Relaxed structures from a DFT study of these cases:
- MoO2Br2 adsorbed on a full inhibitor layer of (dimethylamino)trimethylsilane (bound by SiMe3(NMe2) + H* → SiC3H9* + C2H7N; 2.7 per nm²) on amorphous Al2O3 with 7.2 OH per nm²
- the reaction O-H* + MoO2Br2 → O-MoO2Br* + HBr at a full inhibitor layer of (dimethylamino)trimethylsilane (bound by SiMe3(NMe2) + H* → SiC3H9* + C2H7N; 2.7 per nm²) on amorphous Al2O3 with 7.2 OH per nm²
- the reaction MoO2Br2 → MoO2Br* + Br* at a full inhibitor layer of (dimethylamino)trimethylsilane (bound by SiMe3(NMe2) + H* → SiC3H9* + C2H7N; 2.7 per nm²) on amorphous Al2O3 with 7.2 OH per nm²
- the reaction O-[C3H9Si]* + MoO2Br2 → O-MoOBr2(O[C3H9Si])* at a full inhibitor layer of (dimethylamino)trimethylsilane (bound by SiMe3(NMe2) + H* → SiC3H9* + C2H7N; 2.7 per nm²) on amorphous Al2O3 with 7.2 OH per nm²
- MoO2Br2 adsorbed on a full inhibitor layer of (dimethylamino)trimethylsilane (bound by SiMe3(NMe2) + H* → SiC3H9* + C2H7N; 2.7 per nm²), less one molecule per cell, on amorphous Al2O3 with 7.2 OH per nm²
- the reaction O-H* + MoO2Br2 → O-MoO2Br* + HBr at a full inhibitor layer of (dimethylamino)trimethylsilane (bound by SiMe3(NMe2) + H* → SiC3H9* + C2H7N; 2.7 per nm²), less one molecule per cell, on amorphous Al2O3 with 7.2 OH per nm²
- the reaction O-[C3H9Si]* + MoO2Br2 → O-MoO2Br* + [C3H9Si]Br at a full inhibitor layer of (dimethylamino)trimethylsilane (bound by SiMe3(NMe2) + H* → SiC3H9* + C2H7N; 2.7 per nm²), less one molecule per cell, on amorphous Al2O3 with 7.2 OH per nm²

They can include metastable forms and reference structures, such as a clean host or a free molecule. Learned potentials proposed many of the starting structures, and made any amorphous part.

A slab (Al36Br2C9H38MoO63Si3), relaxed in r2SCAN+rVV10 with the first 52 atoms held:
152
Lattice="10.3634 0 0 -0.0736 10.699 0 0 0 27.5" pbc="T T F"
H 0.559 4.656 6
H 9.607 0.713 6.199
H 5.632 10.403 6.731
O 0.467 5.129 6.829
O 9.748 10.666 6.761
H 9.216 6.821 7.071
O 5.081 10.394 7.52
H 5.85 3.325 7.611
H 1.074 0.032 7.696
O 8.667 6.339 7.703
O 9.895 2.857 7.856
O 7.309 9.059 7.923
O 7.394 1.112 8.008
O 5.21 2.731 8.013
O 2.407 3.369 8.13
Al 9.449 4.684 8.081
Al 1.776 5.05 8.104
O 2.843 6.349 8.106
Al 8.641 10.293 8.097
O 1.708 0.529 8.281
Al 1.059 2.227 8.485
Al 5.694 1.061 8.626
O 7.882 4.029 8.639
O 9.609 8.793 8.656
Al 8.473 2.212 8.85
Al 5.698 9.097 8.78
Al 8.071 7.672 8.858
O 3.776 9.044 9.201
Al 3.864 3.176 9.336
O 0.419 4.942 9.326
O 9.387 0.712 9.424
Al 3.141 7.388 9.432
O 4.031 1.361 9.509
O 6.329 7.542 9.528
Al 2.936 10.63 9.5
O 5.972 10.427 9.972
Al 6.879 4.149 10.114
O 0.801 2.328 10.245
O 5.134 4.168 10.174
Al 10.305 8.272 10.16
O 1.593 7.613 10.329
O 9.011 7.104 10.36
O 7.605 2.534 10.503
O 2.728 4.054 10.619
Al 0.226 0.58 10.739
O 4.096 6.629 10.674
Al 0.954 4.024 10.781
O 1.936 10.629 10.955
O 7.274 5.504 11.122
Al 5.875 6.843 11.183
O 9.971 9.604 11.252
Al 4.009 4.947 11.604
Al 5.898 10.109 11.631
Al 8.889 5.929 11.686
O 10.044 4.541 11.933
Al 8.014 1.807 12.083
Al 2.009 7.256 12.089
O 9.737 1.307 12.248
O 6.383 8.443 12.18
O 4.401 10.532 12.467
O 6.901 0.533 12.58
O 2.494 5.634 12.617
O 5.243 5.964 12.608
O 0.285 7.43 12.662
Al 2.567 10.406 12.712
O 4.493 3.575 12.757
Al 10.119 9.134 12.897
O 7.621 3.126 13.149
O 2.733 8.542 13.057
O 2.29 1.465 13.289
O 8.618 5.937 13.487
O 0.883 10.235 13.575
Al 0.384 1.201 13.77
Al 3.507 2.568 13.805
Al 6.008 3.356 13.752
Al 9.657 4.353 13.779
Al 7.09 8.516 13.85
Al 5.362 0.237 14.007
O 8.834 8.645 13.958
O 0.322 2.932 14.29
Al 5.143 6.169 14.307
O 5.086 1.911 14.442
Al 2.289 5.41 14.394
Al 9.979 7.024 14.424
O 0.551 5.48 14.491
H 1.179 3.254 14.653
O 6.516 7.155 14.771
O 6.601 9.972 14.783
O 3.769 10.095 14.823
O 2.789 3.775 14.925
O 6.04 4.73 14.886
O 3.533 6.636 14.854
Al 2.838 8.377 14.946
O 9.407 0.984 15.075
Al 7.633 5.64 15.078
O 1.001 8.005 15.172
O 8.625 4.137 15.281
H 3.537 10.484 15.682
Al 8.011 10.64 15.703
O 8.871 6.745 15.89
Al 8.952 2.548 15.972
H 0.902 8.144 16.126
O 7.414 1.548 16.284
O 2.399 1.608 16.3
H 8.576 7.586 16.288
H 6.579 1.795 16.698
O 2.933 8.572 16.701
O 8.473 9.455 16.871
Mo 2.979 3.035 17.047
O 4.662 3.053 16.974
H 6.06 7.563 17.198
H 5.607 10.291 17.262
Br 1.97 5.266 17.4
O 9.627 2.836 17.531
H 4.823 6.324 17.493
H 6.791 4.232 17.579
H 4.173 0.373 17.794
H 7.975 5.546 17.767
C 5.244 7.264 17.86
H 0.976 10.411 17.933
H 0.653 7.654 17.978
Si 3.941 8.602 17.978
C 4.807 10.269 18.007
H 10.22 0.941 18.335
C 7.526 4.681 18.256
H 9.501 6.811 18.325
Si 9.186 9.321 18.364
C 10.087 7.698 18.551
C 0.119 10.634 18.579
Si 8.823 3.452 18.827
H 5.671 7.06 18.843
H 5.25 10.486 18.981
H 7.17 1.603 19.102
H 6.961 5.051 19.116
Br 2.698 2.475 19.384
H 0.283 4.978 19.619
H 0.026 7.632 19.601
C 3.027 8.386 19.59
H 7.268 8.417 19.608
H 0.481 10.642 19.611
C 7.883 2.124 19.747
H 2.569 7.398 19.669
H 2.245 9.135 19.725
C 7.892 9.307 19.708
H 7.241 10.177 19.711
C 9.954 4.264 20.065
H 8.548 1.378 20.185
H 3.735 8.49 20.419
H 7.309 2.577 20.561
H 0.176 3.519 20.607
H 8.384 9.257 20.683
H 9.347 4.803 20.799

A slab (Al36C9H38O61Si3), relaxed in r2SCAN+rVV10 with the first 52 atoms held:
147
Lattice="10.3634 0 0 -0.0736 10.699 0 0 0 27.5" pbc="T T F"
H 0.559 4.656 6
H 9.607 0.713 6.199
H 5.632 10.403 6.731
O 0.467 5.129 6.829
O 9.748 10.666 6.761
H 9.216 6.821 7.071
O 5.081 10.394 7.52
H 5.85 3.325 7.611
H 1.074 0.032 7.696
O 8.667 6.339 7.703
O 9.895 2.857 7.856
O 7.309 9.059 7.923
O 7.394 1.112 8.008
O 5.21 2.731 8.013
O 2.407 3.369 8.13
Al 9.449 4.684 8.081
Al 1.776 5.05 8.104
O 2.843 6.349 8.106
Al 8.641 10.293 8.097
O 1.708 0.529 8.281
Al 1.059 2.227 8.485
Al 5.694 1.061 8.626
O 7.882 4.029 8.639
O 9.609 8.793 8.656
Al 8.473 2.212 8.85
Al 5.698 9.097 8.78
Al 8.071 7.672 8.858
O 3.776 9.044 9.201
Al 3.864 3.176 9.336
O 0.419 4.942 9.326
O 9.387 0.712 9.424
Al 3.141 7.388 9.432
O 4.031 1.361 9.509
O 6.329 7.542 9.528
Al 2.936 10.63 9.5
O 5.972 10.427 9.972
Al 6.879 4.149 10.114
O 0.801 2.328 10.245
O 5.134 4.168 10.174
Al 10.305 8.272 10.16
O 1.593 7.613 10.329
O 9.011 7.104 10.36
O 7.605 2.534 10.503
O 2.728 4.054 10.619
Al 0.226 0.58 10.739
O 4.096 6.629 10.674
Al 0.954 4.024 10.781
O 1.936 10.629 10.955
O 7.274 5.504 11.122
Al 5.875 6.843 11.183
O 9.971 9.604 11.252
Al 4.009 4.947 11.604
Al 5.888 10.12 11.64
Al 8.887 5.93 11.695
O 10.05 4.545 11.948
Al 8.013 1.816 12.089
Al 1.995 7.271 12.088
O 9.742 1.323 12.217
O 6.379 8.451 12.187
O 4.39 10.53 12.497
O 6.888 0.549 12.582
O 2.472 5.647 12.566
O 5.24 5.965 12.613
O 0.277 7.443 12.677
Al 2.553 10.39 12.702
O 4.51 3.568 12.771
Al 10.089 9.138 12.897
O 2.743 8.53 13.077
O 7.625 3.118 13.18
O 2.3 1.428 13.319
O 8.615 5.942 13.5
O 0.878 10.221 13.545
Al 0.397 1.203 13.72
Al 3.483 2.59 13.826
Al 6.007 3.333 13.786
Al 9.674 4.369 13.802
Al 7.068 8.515 13.865
Al 5.342 0.241 14.036
O 8.818 8.636 13.974
O 0.289 2.914 14.349
Al 2.266 5.354 14.316
Al 5.133 6.137 14.316
O 5.059 1.912 14.5
O 0.543 5.514 14.517
Al 9.971 7.049 14.45
H 1.239 3.253 14.67
O 2.606 3.731 14.793
O 6.496 7.146 14.782
O 6.601 9.988 14.793
O 9.405 0.918 14.946
O 6.046 4.717 14.916
O 3.504 6.556 14.854
O 3.824 10.025 14.894
Al 2.858 8.314 14.955
Al 7.639 5.637 15.082
O 1.009 8.02 15.216
O 8.648 4.155 15.326
Al 8.029 10.66 15.668
Al 9.155 2.528 15.838
H 3.741 10.266 15.827
O 8.859 6.749 15.932
H 0.933 8.084 16.178
O 7.573 1.594 16.311
H 8.559 7.582 16.341
O 3.041 8.432 16.712
O 8.47 9.51 16.872
H 6.922 1.822 16.976
H 0.667 5.564 17.045
H 6.202 7.83 17.218
O 10.102 2.614 17.256
H 2.113 4.626 17.448
H 1.229 9.665 17.534
H 5.281 10.565 17.455
H 0.609 0.597 17.634
H 5.188 6.428 17.627
C 1.176 5.026 17.848
C 5.475 7.44 17.932
Si 3.959 8.534 18.043
H 3.756 0.32 18.09
C 0.579 10.318 18.118
C 4.522 10.327 18.21
Si 9.225 9.637 18.339
H 8.319 4.927 18.359
Si 0.079 3.647 18.468
H 9.873 7.236 18.485
H 1.419 5.739 18.639
H 5.963 7.361 18.908
H 8.328 1.1 19.063
C 8.84 4.355 19.133
C 9.298 7.936 19.095
H 1.058 10.461 19.091
H 8.301 7.509 19.225
H 4.968 10.53 19.185
C 8.323 0.079 19.452
H 1.891 2.285 19.48
H 8.172 3.56 19.477
H 1.971 8.341 19.548
C 3.013 8.022 19.573
H 7.213 10.449 19.552
H 3.029 6.936 19.68
C 0.959 2.73 19.839
H 9.008 5.031 19.975
H 9.771 7.975 20.08
H 0.342 1.925 20.245
H 8.759 0.11 20.454
H 3.473 8.444 20.471
H 1.208 3.407 20.66

A slab (Al36C9H38O61Si3), relaxed in r2SCAN+rVV10 with the first 52 atoms held:
147
Lattice="10.3634 0 0 -0.0736 10.699 0 0 0 27.5" pbc="T T F"
H 0.559 4.656 6
H 9.607 0.713 6.199
H 5.632 10.403 6.731
O 0.467 5.129 6.829
O 9.748 10.666 6.761
H 9.216 6.821 7.071
O 5.081 10.394 7.52
H 5.85 3.325 7.611
H 1.074 0.032 7.696
O 8.667 6.339 7.703
O 9.895 2.857 7.856
O 7.309 9.059 7.923
O 7.394 1.112 8.008
O 5.21 2.731 8.013
O 2.407 3.369 8.13
Al 9.449 4.684 8.081
Al 1.776 5.05 8.104
O 2.843 6.349 8.106
Al 8.641 10.293 8.097
O 1.708 0.529 8.281
Al 1.059 2.227 8.485
Al 5.694 1.061 8.626
O 7.882 4.029 8.639
O 9.609 8.793 8.656
Al 8.473 2.212 8.85
Al 5.698 9.097 8.78
Al 8.071 7.672 8.858
O 3.776 9.044 9.201
Al 3.864 3.176 9.336
O 0.419 4.942 9.326
O 9.387 0.712 9.424
Al 3.141 7.388 9.432
O 4.031 1.361 9.509
O 6.329 7.542 9.528
Al 2.936 10.63 9.5
O 5.972 10.427 9.972
Al 6.879 4.149 10.114
O 0.801 2.328 10.245
O 5.134 4.168 10.174
Al 10.305 8.272 10.16
O 1.593 7.613 10.329
O 9.011 7.104 10.36
O 7.605 2.534 10.503
O 2.728 4.054 10.619
Al 0.226 0.58 10.739
O 4.096 6.629 10.674
Al 0.954 4.024 10.781
O 1.936 10.629 10.955
O 7.274 5.504 11.122
Al 5.875 6.843 11.183
O 9.971 9.604 11.252
Al 4.009 4.947 11.604
Al 5.878 10.123 11.642
Al 8.891 5.924 11.705
O 10.066 4.549 11.959
Al 8.006 1.815 12.091
Al 1.994 7.287 12.084
O 9.728 1.315 12.202
O 6.369 8.452 12.186
O 4.376 10.533 12.507
O 6.871 0.557 12.579
O 2.47 5.655 12.552
O 5.238 5.968 12.613
O 0.285 7.448 12.683
Al 2.538 10.392 12.699
O 4.497 3.595 12.799
Al 10.087 9.146 12.903
O 2.747 8.53 13.089
O 7.613 3.116 13.181
O 2.29 1.439 13.299
O 8.627 5.931 13.512
O 0.879 10.238 13.537
Al 0.359 1.22 13.723
Al 3.5 2.55 13.784
Al 6.014 3.332 13.807
Al 9.697 4.342 13.833
Al 7.069 8.515 13.863
Al 5.33 0.229 14.046
O 8.817 8.621 13.969
Al 2.258 5.403 14.283
Al 5.149 6.141 14.315
O 0.215 2.88 14.387
O 5.046 1.909 14.495
O 0.556 5.524 14.535
Al 9.963 7.055 14.457
H 1.608 3.344 14.8
O 2.57 3.722 14.766
O 6.505 7.147 14.784
O 6.584 9.981 14.782
O 9.385 0.834 14.931
O 6.043 4.717 14.922
O 3.508 6.543 14.853
O 3.825 10.021 14.924
Al 2.86 8.322 14.972
Al 7.653 5.627 15.1
O 1.01 8.042 15.216
O 8.649 4.159 15.359
Al 7.989 10.666 15.684
Al 9.213 2.505 15.782
O 8.86 6.765 15.943
H 3.777 10.217 15.872
H 0.892 8.191 16.164
O 7.569 1.62 16.274
H 8.533 7.604 16.322
H 2.34 1.557 16.387
O 3.077 8.414 16.728
H 1.095 5.08 16.807
O 8.32 9.486 16.897
H 7.028 1.849 17.032
H 5.936 6.897 17.152
O 10.082 2.458 17.267
C 2.537 1.928 17.398
H 3.459 2.515 17.365
H 4.583 5.766 17.359
H 0.66 10.45 17.515
H 5.814 9.704 17.615
C 1.339 4.759 17.822
C 5.102 6.62 17.802
H 2.708 1.052 18.028
Si 1.062 2.921 18.046
Si 3.97 8.1 18.047
H 2.365 5.057 18.052
H 0.901 8.78 18.056
C 0.408 9.725 18.293
C 5.056 9.585 18.396
Si 8.922 9.564 18.431
H 0.673 5.315 18.489
H 4.468 10.505 18.459
H 5.524 6.294 18.756
H 8.86 7.109 18.75
H 8.719 1.269 18.889
H 0.856 10.074 19.226
C 8.334 0.353 19.344
C 8.487 7.975 19.306
H 5.584 9.472 19.345
H 7.243 0.39 19.357
H 2.124 7.072 19.387
H 7.409 7.853 19.426
C 2.935 7.777 19.572
C 0.898 2.594 19.878
H 2.498 8.693 19.972
H 0.772 1.533 20.097
H 0.035 3.123 20.29
H 8.941 7.946 20.3
H 8.675 0.339 20.384
H 1.786 2.943 20.412
H 3.572 7.35 20.353

A slab (Al36Br2C9H38MoO63Si3), relaxed in r2SCAN+rVV10 with the first 52 atoms held:
152
Lattice="10.3634 0 0 -0.0736 10.699 0 0 0 27.5" pbc="T T F"
H 0.559 4.656 6
H 9.607 0.713 6.199
H 5.632 10.403 6.731
O 0.467 5.129 6.829
O 9.748 10.666 6.761
H 9.216 6.821 7.071
O 5.081 10.394 7.52
H 5.85 3.325 7.611
H 1.074 0.032 7.696
O 8.667 6.339 7.703
O 9.895 2.857 7.856
O 7.309 9.059 7.923
O 7.394 1.112 8.008
O 5.21 2.731 8.013
O 2.407 3.369 8.13
Al 9.449 4.684 8.081
Al 1.776 5.05 8.104
O 2.843 6.349 8.106
Al 8.641 10.293 8.097
O 1.708 0.529 8.281
Al 1.059 2.227 8.485
Al 5.694 1.061 8.626
O 7.882 4.029 8.639
O 9.609 8.793 8.656
Al 8.473 2.212 8.85
Al 5.698 9.097 8.78
Al 8.071 7.672 8.858
O 3.776 9.044 9.201
Al 3.864 3.176 9.336
O 0.419 4.942 9.326
O 9.387 0.712 9.424
Al 3.141 7.388 9.432
O 4.031 1.361 9.509
O 6.329 7.542 9.528
Al 2.936 10.63 9.5
O 5.972 10.427 9.972
Al 6.879 4.149 10.114
O 0.801 2.328 10.245
O 5.134 4.168 10.174
Al 10.305 8.272 10.16
O 1.593 7.613 10.329
O 9.011 7.104 10.36
O 7.605 2.534 10.503
O 2.728 4.054 10.619
Al 0.226 0.58 10.739
O 4.096 6.629 10.674
Al 0.954 4.024 10.781
O 1.936 10.629 10.955
O 7.274 5.504 11.122
Al 5.875 6.843 11.183
O 9.971 9.604 11.252
Al 4.009 4.947 11.604
Al 5.874 10.116 11.638
Al 8.89 5.925 11.705
O 10.065 4.544 11.957
Al 8 1.809 12.09
Al 1.999 7.284 12.084
O 9.724 1.309 12.215
O 6.366 8.451 12.19
O 4.377 10.543 12.494
O 6.869 0.546 12.581
O 2.476 5.655 12.561
O 5.239 5.966 12.612
O 0.29 7.445 12.68
Al 2.543 10.394 12.699
O 4.49 3.598 12.799
Al 10.093 9.143 12.9
O 2.75 8.533 13.081
O 7.595 3.1 13.183
O 2.282 1.443 13.3
O 8.628 5.932 13.506
O 0.883 10.233 13.541
Al 0.362 1.214 13.735
Al 3.497 2.55 13.779
Al 6.004 3.343 13.81
Al 9.704 4.35 13.827
Al 7.076 8.521 13.867
Al 5.352 0.239 14.03
O 8.822 8.622 13.959
Al 2.262 5.41 14.297
Al 5.151 6.153 14.313
O 0.2 2.874 14.407
Al 9.962 7.049 14.448
O 5.044 1.912 14.489
O 0.558 5.516 14.535
H 1.611 3.344 14.821
O 2.569 3.718 14.774
O 6.507 7.152 14.782
O 6.598 9.99 14.787
O 6.032 4.726 14.928
O 3.515 6.556 14.857
O 3.832 10.035 14.895
O 9.41 0.828 14.982
Al 2.858 8.34 14.964
Al 7.648 5.634 15.114
O 1.016 8.02 15.212
O 8.637 4.16 15.325
Al 9.168 2.516 15.745
Al 8.001 10.645 15.721
H 3.782 10.259 15.836
O 8.868 6.757 15.923
H 0.93 8.094 16.173
O 7.598 1.606 16.315
H 8.556 7.589 16.331
O 3.04 8.454 16.719
H 1.313 4.929 16.933
O 8.352 9.416 16.872
H 3.497 2.484 16.989
H 7.076 1.939 17.056
H 4.659 3.804 17.11
H 2.62 6.104 17.197
H 6.146 7.694 17.197
O 10.029 2.657 17.305
H 5.442 10.494 17.354
H 0.388 0.429 17.665
C 4.017 3.137 17.693
C 1.94 5.409 17.693
H 5.084 6.352 17.654
H 1.057 9.534 17.778
H 3.907 0.327 17.902
C 5.416 7.356 17.936
Si 3.988 8.567 18.04
C 4.65 10.323 18.091
H 9.937 7.071 18.24
H 4.658 2.523 18.328
H 1.276 6 18.326
C 0.342 10.212 18.255
Si 9.031 9.392 18.384
Br 7.697 3.988 18.672
Si 2.812 4.12 18.713
H 5.933 7.266 18.895
C 9.303 7.639 18.921
H 8.376 7.074 19.033
Mo 10.094 3.053 19.075
H 5.062 10.584 19.068
O 1.579 3.068 19.171
H 0.74 10.461 19.24
H 7.549 0.429 19.336
H 2.402 7.403 19.596
C 3.041 8.287 19.624
C 7.848 10.141 19.613
H 6.995 9.465 19.717
O 9.666 1.698 19.937
H 9.795 7.647 19.896
H 2.411 9.143 19.867
H 4.432 5.445 20.006
C 3.617 4.761 20.254
H 3.745 8.154 20.451
H 8.32 10.233 20.592
H 4.044 3.932 20.823
Br 10.137 4.838 20.826
H 2.908 5.287 20.893

A slab (Al36Br2C9H38MoO63Si3), relaxed in r2SCAN+rVV10 with the first 52 atoms held:
152
Lattice="10.3634 0 0 -0.0736 10.699 0 0 0 27.5" pbc="T T F"
H 0.559 4.656 6
H 9.607 0.713 6.199
H 5.632 10.403 6.731
O 0.467 5.129 6.829
O 9.748 10.666 6.761
H 9.216 6.821 7.071
O 5.081 10.394 7.52
H 5.85 3.325 7.611
H 1.074 0.032 7.696
O 8.667 6.339 7.703
O 9.895 2.857 7.856
O 7.309 9.059 7.923
O 7.394 1.112 8.008
O 5.21 2.731 8.013
O 2.407 3.369 8.13
Al 9.449 4.684 8.081
Al 1.776 5.05 8.104
O 2.843 6.349 8.106
Al 8.641 10.293 8.097
O 1.708 0.529 8.281
Al 1.059 2.227 8.485
Al 5.694 1.061 8.626
O 7.882 4.029 8.639
O 9.609 8.793 8.656
Al 8.473 2.212 8.85
Al 5.698 9.097 8.78
Al 8.071 7.672 8.858
O 3.776 9.044 9.201
Al 3.864 3.176 9.336
O 0.419 4.942 9.326
O 9.387 0.712 9.424
Al 3.141 7.388 9.432
O 4.031 1.361 9.509
O 6.329 7.542 9.528
Al 2.936 10.63 9.5
O 5.972 10.427 9.972
Al 6.879 4.149 10.114
O 0.801 2.328 10.245
O 5.134 4.168 10.174
Al 10.305 8.272 10.16
O 1.593 7.613 10.329
O 9.011 7.104 10.36
O 7.605 2.534 10.503
O 2.728 4.054 10.619
Al 0.226 0.58 10.739
O 4.096 6.629 10.674
Al 0.954 4.024 10.781
O 1.936 10.629 10.955
O 7.274 5.504 11.122
Al 5.875 6.843 11.183
O 9.971 9.604 11.252
Al 4.009 4.947 11.604
Al 5.874 10.115 11.637
Al 8.891 5.925 11.705
O 10.066 4.544 11.958
Al 8 1.81 12.09
Al 1.998 7.284 12.083
O 9.724 1.309 12.214
O 6.366 8.451 12.19
O 4.377 10.544 12.491
O 6.867 0.547 12.582
O 2.476 5.655 12.562
O 5.239 5.967 12.612
O 0.29 7.444 12.679
Al 2.544 10.395 12.7
O 4.491 3.599 12.797
Al 10.094 9.142 12.9
O 2.75 8.533 13.08
O 7.597 3.1 13.185
O 2.282 1.445 13.299
O 8.627 5.931 13.507
O 0.884 10.233 13.541
Al 0.361 1.214 13.734
Al 3.497 2.55 13.777
Al 6.005 3.344 13.81
Al 9.703 4.348 13.829
Al 7.075 8.521 13.867
Al 5.354 0.242 14.024
O 8.821 8.621 13.957
Al 2.262 5.412 14.298
Al 5.15 6.156 14.312
O 0.198 2.872 14.408
Al 9.961 7.049 14.45
O 5.045 1.914 14.488
O 0.557 5.515 14.536
H 1.615 3.346 14.823
O 2.571 3.719 14.774
O 6.506 7.152 14.785
O 6.594 9.989 14.788
O 6.032 4.727 14.928
O 3.514 6.561 14.858
O 3.825 10.042 14.888
O 9.408 0.826 14.978
Al 2.856 8.345 14.963
Al 7.648 5.633 15.115
O 1.013 8.022 15.21
O 8.637 4.159 15.33
Al 9.168 2.513 15.745
Al 7.999 10.642 15.719
H 3.771 10.271 15.828
O 8.866 6.758 15.925
H 0.923 8.107 16.17
O 7.599 1.603 16.316
H 8.554 7.593 16.329
O 3.035 8.466 16.718
H 1.338 4.924 16.922
O 8.355 9.408 16.863
H 3.547 2.513 16.965
H 7.082 1.937 17.06
H 4.712 3.826 17.128
H 2.64 6.106 17.184
H 6.149 7.772 17.196
O 10.036 2.642 17.304
H 5.325 10.61 17.366
H 0.398 0.398 17.637
C 4.055 3.154 17.687
C 1.96 5.411 17.68
H 5.113 6.412 17.656
H 1.046 9.497 17.779
C 5.427 7.422 17.938
H 3.783 0.34 17.978
Si 3.971 8.597 18.045
C 4.567 10.375 18.122
C 0.342 10.192 18.246
H 4.68 2.528 18.327
H 1.292 6.005 18.307
H 9.919 7.074 18.263
Si 9.021 9.393 18.381
Br 7.716 3.954 18.7
Si 2.836 4.127 18.701
H 5.948 7.341 18.896
C 9.278 7.643 18.938
H 8.352 7.076 19.048
Mo 10.123 3.038 19.073
O 1.608 3.064 19.149
H 4.999 10.628 19.092
H 0.75 10.454 19.223
H 7.568 0.477 19.291
H 2.386 7.401 19.584
C 3.031 8.279 19.628
C 7.827 10.177 19.578
H 6.948 9.531 19.652
O 9.717 1.681 19.942
H 9.766 7.656 19.916
H 2.409 9.133 19.9
H 4.461 5.432 20.009
C 3.63 4.765 20.25
H 3.741 8.12 20.445
H 8.268 10.256 20.573
H 4.033 3.931 20.829
Br 10.174 4.827 20.82
H 2.922 5.307 20.877

A slab (Al36Br2C6H30MoO63Si2), relaxed in r2SCAN+rVV10 with the first 52 atoms held:
140
Lattice="10.3634 0 0 -0.0736 10.699 0 0 0 27.5" pbc="T T F"
H 0.559 4.656 6
H 9.607 0.713 6.199
H 5.632 10.403 6.731
O 0.467 5.129 6.829
O 9.748 10.666 6.761
H 9.216 6.821 7.071
O 5.081 10.394 7.52
H 5.85 3.325 7.611
H 1.074 0.032 7.696
O 8.667 6.339 7.703
O 9.895 2.857 7.856
O 7.309 9.059 7.923
O 7.394 1.112 8.008
O 5.21 2.731 8.013
O 2.407 3.369 8.13
Al 9.449 4.684 8.081
Al 1.776 5.05 8.104
O 2.843 6.349 8.106
Al 8.641 10.293 8.097
O 1.708 0.529 8.281
Al 1.059 2.227 8.485
Al 5.694 1.061 8.626
O 7.882 4.029 8.639
O 9.609 8.793 8.656
Al 8.473 2.212 8.85
Al 5.698 9.097 8.78
Al 8.071 7.672 8.858
O 3.776 9.044 9.201
Al 3.864 3.176 9.336
O 0.419 4.942 9.326
O 9.387 0.712 9.424
Al 3.141 7.388 9.432
O 4.031 1.361 9.509
O 6.329 7.542 9.528
Al 2.936 10.63 9.5
O 5.972 10.427 9.972
Al 6.879 4.149 10.114
O 0.801 2.328 10.245
O 5.134 4.168 10.174
Al 10.305 8.272 10.16
O 1.593 7.613 10.329
O 9.011 7.104 10.36
O 7.605 2.534 10.503
O 2.728 4.054 10.619
Al 0.226 0.58 10.739
O 4.096 6.629 10.674
Al 0.954 4.024 10.781
O 1.936 10.629 10.955
O 7.274 5.504 11.122
Al 5.875 6.843 11.183
O 9.971 9.604 11.252
Al 4.009 4.947 11.604
Al 5.892 10.115 11.637
Al 8.888 5.923 11.704
O 10.073 4.561 11.96
Al 8.001 1.82 12.096
Al 1.995 7.273 12.074
O 9.722 1.313 12.198
O 6.379 8.448 12.191
O 4.39 10.538 12.477
O 6.869 0.556 12.584
O 2.48 5.651 12.572
O 5.235 5.979 12.62
O 0.302 7.46 12.696
Al 2.556 10.411 12.708
O 4.485 3.613 12.816
Al 10.096 9.158 12.902
O 2.763 8.522 13.051
O 7.586 3.12 13.176
O 2.284 1.462 13.282
O 8.633 5.943 13.509
O 0.891 10.245 13.54
Al 0.355 1.231 13.72
Al 3.488 2.562 13.792
Al 6.003 3.343 13.82
Al 9.714 4.363 13.842
Al 7.076 8.518 13.873
Al 5.348 0.247 14.015
O 8.827 8.625 13.965
Al 2.262 5.401 14.306
Al 5.149 6.155 14.321
O 0.213 2.893 14.368
O 5.034 1.911 14.493
O 0.565 5.55 14.55
Al 9.971 7.074 14.46
O 2.576 3.722 14.812
O 6.501 7.156 14.805
O 6.574 9.982 14.779
O 3.692 10.087 14.829
O 9.368 0.846 14.915
H 1.617 3.346 14.864
O 6.035 4.731 14.936
O 3.501 6.574 14.876
Al 2.863 8.371 14.891
Al 7.658 5.639 15.098
O 1.044 8.08 15.245
O 8.646 4.167 15.348
H 3.461 10.549 15.666
Al 7.99 10.66 15.706
Al 9.22 2.509 15.773
O 8.869 6.776 15.934
H 0.811 8.421 16.12
O 7.585 1.609 16.308
H 8.554 7.624 16.311
O 3.27 8.398 16.723
O 8.472 9.44 16.825
H 7.047 1.817 17.074
H 0.608 5.546 17.129
H 3.263 7.513 17.115
O 10.156 2.522 17.209
O 3.131 0.186 17.298
H 2.138 4.665 17.37
O 5.579 9.918 17.588
C 1.201 4.974 17.847
H 0.797 10.04 18.035
H 0.681 8.262 18.207
Mo 4.013 9.76 18.175
Si 0.235 3.479 18.447
Si 8.822 9.37 18.439
H 8.387 4.578 18.63
C 0.318 9.225 18.587
H 1.458 5.628 18.684
H 8.409 6.944 18.688
H 8.812 1.093 18.845
H 6.932 7.865 19.005
H 2.187 2.116 19.055
C 8.014 7.852 19.15
C 8.339 0.222 19.305
H 7.254 0.346 19.27
C 9.069 4.094 19.336
Br 3.814 7.583 19.474
C 1.313 2.486 19.597
H 0.651 9.289 19.627
H 8.526 3.277 19.817
H 0.783 1.615 19.992
H 9.312 4.829 20.108
H 8.2 7.773 20.224
Br 4.22 0.229 20.3
H 8.63 0.204 20.359
H 1.67 3.075 20.445
